Relaxed structures from a DFT study of the reaction O-Zr(C5H5)(NMe2)2* + NH3 → O-Zr(C5H5)(NH2)(NMe2)* + HNMe2 (co-reactant's ligand exchange; following O-H* + ZrCp(NMe2)3 → O-Zr(C5H5)(NMe2)2* + HNMe2; the grafted Zr is bonded to one O of the surface) on α-cristobalite SiO2(101) with 4.9 single silanols per nm²

They can include metastable forms and reference structures, such as a clean host or a free molecule. Learned potentials proposed many of the starting structures, and made any amorphous part.

A slab (C7H28N2O64Si32Zr), relaxed in r2SCAN+rVV10 with the first 40 atoms held:
134
Lattice="12.8567 0 0 -2.0524 12.6918 0 0 0 25" pbc="T T F"
H 7.08 2.814 6
H 3.353 5.987 6
H -0.375 9.16 6
H 8.755 12.333 6
H 1.73 0.184 6.474
H 10.859 3.357 6.474
H 7.132 6.53 6.474
H 3.405 9.703 6.474
O 5.86 1.102 7.332
O 2.133 4.275 7.332
O 11.262 7.448 7.332
O 7.535 10.621 7.332
Si 6.589 2.542 7.355
Si 2.862 5.715 7.355
Si -0.866 8.888 7.355
Si 8.264 12.061 7.355
Si 2.254 0.295 7.843
O 9.267 0.518 7.774
Si 11.383 3.467 7.843
O 5.539 3.691 7.774
Si 7.656 6.64 7.843
O 1.812 6.864 7.774
Si 3.929 9.813 7.843
O 10.941 10.037 7.774
O 0 2.816 7.898
O 9.129 5.989 7.898
O 5.402 9.162 7.898
O 1.675 12.335 7.898
Si 5.232 0.017 8.345
O 2.383 1.84 8.29
Si 1.505 3.19 8.345
O 11.512 5.013 8.29
Si 10.634 6.363 8.345
O 7.785 8.186 8.29
Si 6.907 9.536 8.345
O 4.058 11.358 8.29
O 7.806 2.577 8.414
O 4.078 5.75 8.414
O 0.351 8.923 8.414
O 9.481 12.096 8.414
Si 10.774 11.237 8.846
Si 9.109 1.72 8.853
O 10.408 2.679 8.863
Si 5.378 4.893 8.854
O 6.681 5.848 8.863
Si 1.65 8.064 8.851
O 2.953 9.02 8.864
O -0.774 12.187 8.867
O 5.233 0.64 9.839
O 1.524 3.831 9.821
O 10.676 7.009 9.82
O 6.935 10.177 9.824
O 1.458 7.48 10.346
O 10.513 10.651 10.326
O 8.956 1.15 10.359
O 5.198 4.332 10.36
O 9.238 5.313 11.207
O 5.487 8.504 11.229
Si 4.6 0.406 11.31
O 0.142 2.126 11.266
Si 0.889 3.565 11.274
Si 10.008 6.737 11.255
Si 6.278 9.918 11.268
O 1.758 11.684 11.291
O -0.159 4.751 11.616
O 8.968 7.922 11.596
O 5.264 11.118 11.629
O 3.607 1.621 11.688
Si 11.06 10.81 11.837
Si 9.442 1.357 11.892
Si 5.686 4.536 11.892
Si 1.938 7.683 11.878
O -0.332 10.148 11.941
O 7.164 3.928 12.121
O 3.415 7.074 12.113
O 10.914 0.753 12.159
O 9.545 2.922 12.281
O 5.807 6.104 12.279
O 2.053 9.242 12.273
Si 1.171 10.599 12.348
O -1.645 12.363 12.252
O 5.792 0.409 12.409
Si 12.478 1.075 12.393
O 2.061 3.632 12.376
Si 8.709 4.298 12.36
O 11.16 6.754 12.391
Si 4.954 7.469 12.362
O 7.444 9.918 12.391
Si -0.375 5.889 12.746
Si 8.756 9.044 12.745
O 8.383 0.579 12.831
Si 3.367 2.773 12.815
O 0.897 6.886 12.831
O 10.039 10.028 12.826
Si 5.073 12.258 12.765
O 4.655 3.76 12.857
O 8.931 5.017 13.812
O 5.133 8.182 13.825
O 1.225 11.219 13.818
O -0.111 1.715 13.868
H 0.802 1.646 14.194
H 9.834 4.969 14.154
O -0.721 5.194 14.18
H 8.702 7.392 14.248
H 6.032 8.175 14.18
O 8.432 8.315 14.166
H 4.841 10.608 14.242
O 4.881 11.571 14.229
O 2.986 2.174 14.255
H -0.289 4.357 14.376
H 3.638 1.646 14.821
H -1.483 10.722 15.087
H 3.051 8.987 15.174
H 10.328 12.122 15.325
H 5.464 0.54 15.378
Zr 1.28 11.63 15.741
N 4.559 0.651 15.832
C -1.754 11.507 15.8
H 0.497 8.55 15.853
C 2.545 9.411 16.031
N -0.596 12.303 16.154
C 1.192 9.181 16.389
H 4.73 1.19 16.675
H 10.656 11.02 16.68
H 0.409 1.335 16.759
C 3.101 10.297 16.974
H 4.106 10.692 16.961
C 1.158 0.628 17.139
H 2.053 1.207 17.384
C 0.918 9.918 17.565
C 2.094 10.621 17.918
H 0.762 0.197 18.071
H -0.026 9.952 18.088
H 2.208 11.285 18.764

A slab (C7H28N2O64Si32Zr), relaxed in r2SCAN+rVV10 with the first 40 atoms held:
134
Lattice="12.8567 0 0 -2.0524 12.6918 0 0 0 25" pbc="T T F"
H 7.08 2.814 6
H 3.353 5.987 6
H -0.375 9.16 6
H 8.755 12.333 6
H 1.73 0.184 6.474
H 10.859 3.357 6.474
H 7.132 6.53 6.474
H 3.405 9.703 6.474
O 5.86 1.102 7.332
O 2.133 4.275 7.332
O 11.262 7.448 7.332
O 7.535 10.621 7.332
Si 6.589 2.542 7.355
Si 2.862 5.715 7.355
Si -0.866 8.888 7.355
Si 8.264 12.061 7.355
Si 2.254 0.295 7.843
O 9.267 0.518 7.774
Si 11.383 3.467 7.843
O 5.539 3.691 7.774
Si 7.656 6.64 7.843
O 1.812 6.864 7.774
Si 3.929 9.813 7.843
O 10.941 10.037 7.774
O 0 2.816 7.898
O 9.129 5.989 7.898
O 5.402 9.162 7.898
O 1.675 12.335 7.898
Si 5.232 0.017 8.345
O 2.383 1.84 8.29
Si 1.505 3.19 8.345
O 11.512 5.013 8.29
Si 10.634 6.363 8.345
O 7.785 8.186 8.29
Si 6.907 9.536 8.345
O 4.058 11.358 8.29
O 7.806 2.577 8.414
O 4.078 5.75 8.414
O 0.351 8.923 8.414
O 9.481 12.096 8.414
Si 1.651 8.064 8.847
Si 9.109 1.72 8.859
O 10.405 2.681 8.863
Si 5.375 4.891 8.861
O 6.679 5.848 8.862
O 2.952 9.022 8.864
Si 10.782 11.238 8.852
O -0.776 12.194 8.863
O 5.229 0.665 9.821
O 1.498 3.871 9.797
O 10.644 7.006 9.825
O 6.924 10.191 9.819
O 1.465 7.467 10.337
O 10.601 10.65 10.349
O 8.968 1.154 10.374
O 5.181 4.342 10.369
Si 0.825 3.676 11.242
O 9.113 5.408 11.249
O 5.409 8.57 11.227
Si 6.22 9.973 11.244
Si 4.498 0.528 11.254
O 0.022 2.262 11.255
Si 9.937 6.802 11.254
O 1.632 11.815 11.277
O 3.547 1.784 11.536
O -0.206 4.896 11.53
O 8.942 8.042 11.552
O 5.211 11.199 11.556
Si 9.387 1.413 11.924
Si 5.585 4.564 11.926
Si 1.888 7.757 11.871
Si 11.037 10.917 11.887
O 2.007 9.337 12.148
O 7.066 3.982 12.21
O 3.352 7.17 12.211
O -0.361 10.318 12.223
O -1.722 12.492 12.197
O 10.857 0.871 12.299
O 9.435 2.987 12.267
O 1.984 3.759 12.344
O 5.719 6.148 12.266
O 5.691 0.505 12.37
Si 12.437 1.213 12.418
Si 8.612 4.368 12.395
O 11.071 6.817 12.411
Si 4.907 7.531 12.374
O 7.362 9.993 12.392
Si 1.201 10.717 12.393
Si -0.432 5.976 12.714
Si 8.702 9.14 12.718
Si 4.96 12.34 12.673
O 8.299 0.606 12.834
Si 3.236 2.8 12.805
O 0.807 7.014 12.823
O 9.954 10.156 12.832
O 4.538 3.806 12.882
O 5.192 8.259 13.821
O 1.588 11.283 13.845
O -0.01 1.842 13.861
O 8.885 5.056 13.854
H 0.97 1.93 14
O 2.844 2.035 14.115
H 9.806 5.021 14.149
O -0.741 5.215 14.124
H 6.119 8.221 14.104
O 8.358 8.379 14.122
H 4.863 10.582 14.063
O 4.597 11.515 14.079
H 8.697 7.482 14.23
H -0.302 4.369 14.271
H -0.571 11.358 14.918
H 2.606 0.8 15.122
H 4.971 1.829 15.059
Zr 2.604 11.93 15.429
N 5.412 1.106 15.628
H 4.175 9.201 15.71
C -0.649 11.96 15.82
H -1.562 12.56 15.769
N 2.585 0.138 15.945
H 6.137 1.519 16.197
H 1.599 9.102 16.399
C 3.683 9.876 16.397
H -0.714 11.294 16.684
C 2.325 9.81 16.771
H 1.522 1.605 17.032
H 5.3 11.298 16.986
C 2.449 1.028 17.108
H 3.294 1.712 17.135
C 4.275 10.973 17.08
C 2.072 10.873 17.67
C 3.282 11.581 17.873
H 2.42 0.449 18.033
H 1.126 11.091 18.14
H 3.407 12.453 18.496

A slab (C7H28N2O64Si32Zr), relaxed in r2SCAN+rVV10 with the first 40 atoms held:
134
Lattice="12.8567 0 0 -2.0524 12.6918 0 0 0 25" pbc="T T F"
H 7.08 2.814 6
H 3.353 5.987 6
H -0.375 9.16 6
H 8.755 12.333 6
H 1.73 0.184 6.474
H 10.859 3.357 6.474
H 7.132 6.53 6.474
H 3.405 9.703 6.474
O 5.86 1.102 7.332
O 2.133 4.275 7.332
O 11.262 7.448 7.332
O 7.535 10.621 7.332
Si 6.589 2.542 7.355
Si 2.862 5.715 7.355
Si -0.866 8.888 7.355
Si 8.264 12.061 7.355
Si 2.254 0.295 7.843
O 9.267 0.518 7.774
Si 11.383 3.467 7.843
O 5.539 3.691 7.774
Si 7.656 6.64 7.843
O 1.812 6.864 7.774
Si 3.929 9.813 7.843
O 10.941 10.037 7.774
O 0 2.816 7.898
O 9.129 5.989 7.898
O 5.402 9.162 7.898
O 1.675 12.335 7.898
Si 5.232 0.017 8.345
O 2.383 1.84 8.29
Si 1.505 3.19 8.345
O 11.512 5.013 8.29
Si 10.634 6.363 8.345
O 7.785 8.186 8.29
Si 6.907 9.536 8.345
O 4.058 11.358 8.29
O 7.806 2.577 8.414
O 4.078 5.75 8.414
O 0.351 8.923 8.414
O 9.481 12.096 8.414
Si 10.777 11.238 8.85
Si 9.108 1.721 8.852
O 10.408 2.679 8.863
Si 5.377 4.892 8.858
O 6.68 5.847 8.863
Si 1.649 8.063 8.851
O 2.952 9.018 8.865
O -0.773 12.189 8.865
O 5.221 0.623 9.846
O 1.539 3.862 9.804
O 10.668 7.009 9.821
O 6.943 10.174 9.823
O 1.447 7.471 10.342
O 10.54 10.672 10.343
O 8.943 1.155 10.357
O 5.193 4.335 10.366
O 0.145 2.139 11.189
Si 0.883 3.583 11.242
O 9.195 5.352 11.221
O 5.469 8.521 11.229
Si 4.603 0.409 11.326
Si 9.996 6.759 11.258
Si 6.269 9.932 11.262
O 1.755 11.693 11.366
O -0.179 4.753 11.585
O 8.986 7.971 11.598
O 5.265 11.15 11.591
O 3.61 1.632 11.682
Si 9.431 1.381 11.886
Si 5.664 4.542 11.905
Si 1.922 7.672 11.875
Si 11.061 10.855 11.864
O -0.339 10.194 12.023
O 10.91 0.79 12.14
O 7.14 3.936 12.148
O 3.402 7.069 12.107
Si 12.469 1.133 12.35
O 9.528 2.949 12.262
O 5.79 6.112 12.283
O 2.036 9.227 12.268
O -1.652 12.417 12.264
O 5.806 0.436 12.411
O 2.043 3.638 12.356
Si 8.686 4.319 12.369
O 11.151 6.755 12.392
Si 4.937 7.479 12.357
O 7.423 9.933 12.396
Si 1.182 10.596 12.419
Si -0.39 5.876 12.734
O 8.389 0.593 12.835
Si 3.343 2.774 12.808
O 0.886 6.866 12.828
Si 8.752 9.084 12.751
O 10.013 10.094 12.844
Si 5.08 12.271 12.751
O 4.626 3.768 12.872
O -0.128 1.864 13.788
O 8.921 5.023 13.826
O 5.107 8.198 13.818
O 1.304 11.139 13.916
H 0.806 1.936 14.052
H 4.824 10.568 14.136
O 2.892 2.158 14.224
H 9.832 4.985 14.152
O -0.733 5.144 14.152
H 6.002 8.193 14.183
O 8.435 8.346 14.17
O 4.914 11.527 14.188
H -0.415 4.239 14.255
H 8.714 7.426 14.252
H 3.425 1.566 14.856
H 1.537 0.09 15.024
H 10.852 11.843 15.011
H 2.981 8.703 15.163
C -1.24 12.269 15.672
Zr 1.344 11.299 15.899
N 4.036 0.633 16.118
H 5.039 0.795 16.076
C 2.721 9.209 16.082
H 0.342 0.351 16.293
H 4.396 10.662 16.347
N -0.592 11.243 16.476
H 10.545 10.041 16.563
H 0.787 8.265 16.65
C 3.474 10.234 16.707
H 3.694 1.21 16.88
C 1.57 8.975 16.871
C -1.554 10.476 17.228
H -1.07 9.663 17.766
C 2.793 10.624 17.883
C 1.618 9.851 17.984
H 10.773 11.104 17.957
H 3.11 11.394 18.57
H 0.882 9.928 18.768

A slab (C7H28N2O64Si32Zr), relaxed in r2SCAN+rVV10 with the first 40 atoms held:
134
Lattice="12.8567 0 0 -2.0524 12.6918 0 0 0 25" pbc="T T F"
H 7.08 2.814 6
H 3.353 5.987 6
H -0.375 9.16 6
H 8.755 12.333 6
H 1.73 0.184 6.474
H 10.859 3.357 6.474
H 7.132 6.53 6.474
H 3.405 9.703 6.474
O 5.86 1.102 7.332
O 2.133 4.275 7.332
O 11.262 7.448 7.332
O 7.535 10.621 7.332
Si 6.589 2.542 7.355
Si 2.862 5.715 7.355
Si -0.866 8.888 7.355
Si 8.264 12.061 7.355
Si 2.254 0.294 7.843
O 9.266 0.518 7.774
Si 11.383 3.467 7.843
O 5.539 3.691 7.774
Si 7.656 6.64 7.843
O 1.812 6.864 7.774
Si 3.929 9.813 7.843
O 10.942 10.037 7.774
O 0 2.816 7.898
O 9.129 5.989 7.898
O 5.402 9.162 7.898
O 1.675 12.335 7.898
Si 5.232 0.017 8.345
O 2.383 1.84 8.29
Si 1.505 3.19 8.345
O 11.512 5.013 8.29
Si 10.634 6.363 8.345
O 7.785 8.186 8.29
Si 6.907 9.536 8.345
O 4.058 11.358 8.29
O 7.806 2.577 8.414
O 4.078 5.75 8.414
O 0.351 8.923 8.414
O 9.48 12.096 8.414
Si 9.11 1.722 8.847
Si 10.774 11.238 8.849
O 10.408 2.68 8.863
Si 5.377 4.89 8.853
O 6.678 5.848 8.863
Si 1.65 8.063 8.854
O 2.952 9.021 8.864
O -0.773 12.186 8.867
O 5.231 0.618 9.848
O 1.546 3.858 9.808
O 10.673 7.016 9.818
O 6.916 10.174 9.831
O 8.955 1.147 10.348
O 5.199 4.286 10.34
O 1.471 7.473 10.349
O 10.51 10.68 10.339
O 0.18 2.123 11.196
O 9.2 5.36 11.211
Si 4.605 0.407 11.324
Si 0.904 3.573 11.252
Si 10.005 6.762 11.256
O 5.471 8.545 11.283
Si 6.273 9.951 11.291
O 1.779 11.681 11.372
O -0.163 4.738 11.601
O 8.997 7.971 11.604
O 3.606 1.626 11.668
O 5.293 11.176 11.665
Si 11.073 10.84 11.847
Si 9.473 1.389 11.862
Si 5.693 4.509 11.867
Si 1.949 7.667 11.885
O -0.329 10.161 11.926
O 10.941 0.773 12.117
O 7.169 3.899 12.114
O 3.426 7.063 12.129
O 9.585 2.958 12.221
O 5.826 6.087 12.185
Si 12.5 1.111 12.348
Si 8.708 4.307 12.347
O 2.045 9.222 12.289
O -1.621 12.394 12.27
O 5.801 0.457 12.421
O 2.062 3.631 12.371
O 11.165 6.75 12.385
Si 4.974 7.443 12.37
O 7.454 9.958 12.402
Si 1.167 10.578 12.396
Si -0.376 5.873 12.736
O 8.427 0.631 12.829
Si 3.369 2.767 12.805
O 4.657 3.756 12.85
O 0.903 6.858 12.829
Si 8.77 9.088 12.753
O 10.048 10.076 12.848
Si 5.094 12.339 12.776
O -0.117 1.833 13.793
O 8.931 4.989 13.814
O 5.205 8.031 13.869
O 1.169 11.132 13.893
H 0.811 1.898 14.073
H 9.84 4.948 14.144
O 2.966 2.144 14.23
O -0.729 5.163 14.162
H 6.122 8.053 14.173
O 8.427 8.362 14.173
H -0.37 4.279 14.303
H 8.776 7.473 14.304
O 4.852 11.734 14.271
H 5.587 11.254 14.659
H 3.562 1.54 14.79
H 1.544 0.065 14.972
H 3.897 9.466 15.143
H 1.58 8.173 15.344
H 5.379 0.6 15.531
H 10.853 12.05 15.572
Zr 1.464 11.324 15.849
N 4.423 0.554 15.874
C -1.072 12.539 15.887
C 3.218 9.539 15.977
C 1.99 8.847 16.083
H 0.725 0.81 16.348
H 4.376 1.152 16.693
N -0.294 11.699 16.787
C 3.371 10.34 17.135
C 1.381 9.222 17.3
H 4.202 10.995 17.352
H 0.423 8.875 17.657
H 10.914 10.775 17.724
C 2.234 10.143 17.954
C -1.044 11.358 17.97
H -1.38 12.263 18.494
H -0.436 10.777 18.662
H 2.044 10.625 18.903

A slab (C7H28N2O64Si32Zr), relaxed in r2SCAN+rVV10 with the first 40 atoms held:
134
Lattice="12.8567 0 0 -2.0524 12.6918 0 0 0 25" pbc="T T F"
H 7.08 2.814 6
H 3.353 5.987 6
H -0.375 9.16 6
H 8.755 12.333 6
H 1.73 0.184 6.474
H 10.859 3.357 6.474
H 7.132 6.53 6.474
H 3.405 9.703 6.474
O 5.86 1.102 7.332
O 2.133 4.275 7.332
O 11.262 7.448 7.332
O 7.535 10.621 7.332
Si 6.589 2.542 7.355
Si 2.862 5.715 7.355
Si -0.866 8.888 7.355
Si 8.264 12.061 7.355
Si 2.254 0.294 7.843
O 9.266 0.518 7.774
Si 11.383 3.467 7.843
O 5.539 3.691 7.774
Si 7.656 6.64 7.843
O 1.812 6.864 7.774
Si 3.929 9.813 7.843
O 10.942 10.037 7.774
O 0 2.816 7.898
O 9.129 5.989 7.898
O 5.402 9.162 7.898
O 1.675 12.335 7.898
Si 5.232 0.017 8.345
O 2.383 1.84 8.29
Si 1.505 3.19 8.345
O 11.512 5.013 8.29
Si 10.634 6.363 8.345
O 7.785 8.186 8.29
Si 6.907 9.536 8.345
O 4.058 11.358 8.29
O 7.806 2.577 8.414
O 4.078 5.75 8.414
O 0.351 8.923 8.414
O 9.48 12.096 8.414
Si 9.102 1.719 8.846
Si 5.38 4.894 8.85
Si 10.773 11.24 8.848
O 10.408 2.67 8.865
O 6.681 5.85 8.863
Si 1.649 8.067 8.862
O 2.956 9.016 8.864
O -0.773 12.185 8.867
O 5.257 0.615 9.848
O 1.564 3.792 9.843
O 10.677 7.002 9.825
O 6.957 10.171 9.822
O 8.857 1.149 10.333
O 10.5 10.68 10.337
O 5.208 4.328 10.352
O 1.454 7.529 10.377
O 0.133 2.08 11.228
O 9.279 5.269 11.207
O 5.495 8.481 11.204
Si 4.635 0.344 11.315
Si 0.917 3.494 11.289
Si 10.032 6.701 11.266
Si 6.284 9.896 11.252
O 1.791 11.624 11.283
O -0.108 4.701 11.621
O 8.982 7.871 11.631
O 5.266 11.098 11.586
O 3.636 1.558 11.684
Si 9.409 1.31 11.843
O 10.875 0.654 11.944
Si 5.706 4.532 11.879
Si 1.921 7.698 11.923
O -0.353 10.168 11.939
Si 11.035 10.821 11.853
O 7.182 3.926 12.112
O 3.41 7.107 12.127
Si 12.387 1.062 12.347
O 9.553 2.865 12.265
O 5.795 6.095 12.282
O -1.69 12.358 12.342
O 5.801 0.343 12.441
O 2.059 3.493 12.438
Si 8.739 4.254 12.356
O 11.196 6.709 12.39
Si 4.958 7.471 12.359
O 1.989 9.24 12.403
O 7.441 9.883 12.383
Si 1.139 10.624 12.388
O 8.388 0.54 12.826
Si 3.426 2.708 12.803
O 4.672 3.739 12.828
Si -0.35 5.827 12.756
Si 8.75 9.015 12.752
O 10.03 10.002 12.831
Si 5.096 12.196 12.769
O 0.907 6.841 12.856
O 12.479 1.797 13.78
O 8.966 4.957 13.813
O 5.164 8.196 13.811
O 1.128 11.357 13.812
H 9.873 4.918 14.148
H -0.434 4.155 14.226
O -0.697 5.084 14.167
H 6.069 8.189 14.152
O 8.412 8.32 14.187
H 4.89 10.486 14.172
O 4.997 11.445 14.199
O 3.227 2.076 14.291
H 8.736 7.422 14.323
H -0.895 9.003 14.425
H 0.117 1.293 14.497
H 3.968 1.609 14.695
C -0.803 9.445 15.406
H 10.151 10.57 15.619
Zr 0.322 11.739 15.604
H 1.539 1.559 15.739
N 1.045 0.67 15.777
H 3.027 10.954 15.887
C 11.103 10.275 16.035
H 1.215 8.768 16.058
C 0.314 9.328 16.268
H 0.312 0.732 16.473
H 3.979 12.274 16.532
C 3.06 11.699 16.688
N 1.882 12.551 16.651
C -1.233 10.662 17.296
C 0.043 10.072 17.445
H 3.144 11.167 17.649
C 3.938 0.816 17.737
H 3.06 1.461 17.684
H 4.833 1.452 17.696
H -1.722 11.299 18.017
H 0.697 10.173 18.298
H 3.94 0.32 18.72
